Relaxed structures: Fm-3m TaN(100) on Pm-3m RbCaF3(100)

2 cells of TaN(100) on 1 of RbCaF3(100), with [010] along [010]; the film is strained by +1.1% and +1.1% in the plane and −0.2% along its normal. The learned potential PET-MAD placed the film on the substrate, for up to three pairs of terminations. DFT then relaxed up to 6 Å on each side of the interface, with the rest of the substrate held and the rest of the film rigid, and the same atoms of each slab alone.

The interface (5 Ca, 15 F, 12 N, 5 Rb and 12 Ta atoms), relaxed in r2SCAN+rVV10:
49
Lattice="4.4376 0 0 0 4.4376 0 0 0 48" pbc="T T F"
F 2.217 2.223 7.162
Rb 4.436 4.436 7.381
F 2.213 0 9.401
Ca 2.214 2.217 9.364
F 4.434 2.214 9.397
F 2.22 2.222 11.596
Rb 4.432 4.434 11.627
F 2.219 0 13.812
F 0 2.219 13.812
Ca 2.219 2.219 13.812
Rb 0 0 16.031
F 2.219 2.219 16.031
F 2.219 0 18.25
F 0 2.219 18.25
Ca 2.219 2.219 18.25
Rb 0 0 20.468
F 2.219 2.219 20.468
F 2.219 0 22.687
F 0 2.219 22.687
Ca 2.219 2.219 22.687
F 2.224 2.223 24.891
Rb 4.436 4.432 24.973
Ca 2.213 2.209 27.095
F 4.431 2.144 27.227
F 2.142 4.426 27.227
N 2.197 2.191 29.369
N 4.34 4.346 29.367
Ta 4.433 2.129 29.655
Ta 2.121 4.425 29.653
Ta 2.001 2.016 31.57
Ta 4.379 4.371 31.607
N 4.235 2.153 31.804
N 2.159 4.244 31.803
N 2.096 2.083 33.813
N 4.434 4.433 33.801
Ta 4.309 2.236 34.016
Ta 2.236 4.3 34.017
Ta 1.896 1.939 36.006
Ta 4.114 4.158 36.006
N 4.104 1.933 36.183
N 1.885 4.152 36.183
N 1.977 2.005 38.195
N 4.196 4.223 38.195
Ta 4.196 2.003 38.431
Ta 1.977 4.222 38.431
Ta 1.884 1.944 40.349
Ta 4.103 4.162 40.349
N 4.105 1.946 40.7
N 1.886 4.165 40.7

The strained slab of Fm-3m TaN(100) alone (12 N and 12 Ta atoms), relaxed in r2SCAN+rVV10:
24
Lattice="4.4376 0 0 0 4.4376 0 0 0 25.6" pbc="T T F"
N 2.182 2.177 7.111
N 4.405 4.356 7.122
Ta 4.408 2.132 7.49
Ta 2.191 4.408 7.495
Ta 4.325 0.006 9.421
Ta 2.115 2.041 9.415
N 4.341 2.232 9.595
N 2.111 4.254 9.595
N 2.197 2.128 11.612
N 0.015 4.427 11.6
Ta 4.423 2.224 11.837
Ta 2.243 4.349 11.82
Ta 1.874 2.014 13.807
Ta 4.093 4.233 13.807
N 4.082 2.007 13.984
N 1.863 4.226 13.984
N 1.955 2.079 15.997
N 4.174 4.298 15.997
Ta 4.174 2.078 16.232
Ta 1.955 4.297 16.232
Ta 1.862 2.018 18.15
Ta 4.081 4.237 18.15
N 4.083 2.021 18.501
N 1.864 4.24 18.501

The interface (5 Ca, 15 F, 12 N, 5 Rb and 12 Ta atoms), relaxed in r2SCAN+rVV10:
49
Lattice="4.4376 0 0 0 4.4376 0 0 0 48" pbc="T T F"
Ca 2.216 2.218 7.275
F 4.434 2.216 7.27
F 2.211 4.437 7.265
Rb 4.434 0 9.413
F 2.22 2.219 9.434
F 2.219 0 11.656
F 0 2.219 11.656
Ca 2.219 2.219 11.656
Rb 0 0 13.874
F 2.219 2.219 13.874
F 2.219 0 16.093
F 0 2.219 16.093
Ca 2.219 2.219 16.093
Rb 0 0 18.312
F 2.219 2.219 18.312
F 2.219 0 20.531
F 0 2.219 20.531
Ca 2.219 2.219 20.531
Rb 4.437 0.005 22.666
F 2.216 2.217 22.744
F 2.215 0.018 24.835
F 4.433 2.278 24.86
Ca 2.214 2.24 24.968
Rb 4.428 0.123 26.707
F 2.231 1.984 27.203
N 0.034 1.855 29.263
N 2.279 4.132 29.265
Ta 2.249 1.917 29.522
Ta 0.085 4.044 29.724
Ta 2.14 4.004 31.549
Ta 0.074 1.95 31.553
N 2.298 1.791 31.728
N 4.367 4.173 31.788
N 0.131 1.944 33.754
N 2.217 4.053 33.773
Ta 2.37 1.828 33.983
Ta 4.425 4.174 33.979
Ta 4.231 1.724 35.969
Ta 2.012 3.942 35.969
N 2.002 1.717 36.146
N 4.221 3.936 36.146
N 4.312 1.789 38.158
N 2.094 4.008 38.158
Ta 2.094 1.788 38.394
Ta 4.312 4.006 38.394
Ta 4.219 1.728 40.312
Ta 2 3.947 40.312
N 2.003 1.73 40.663
N 4.221 3.949 40.663
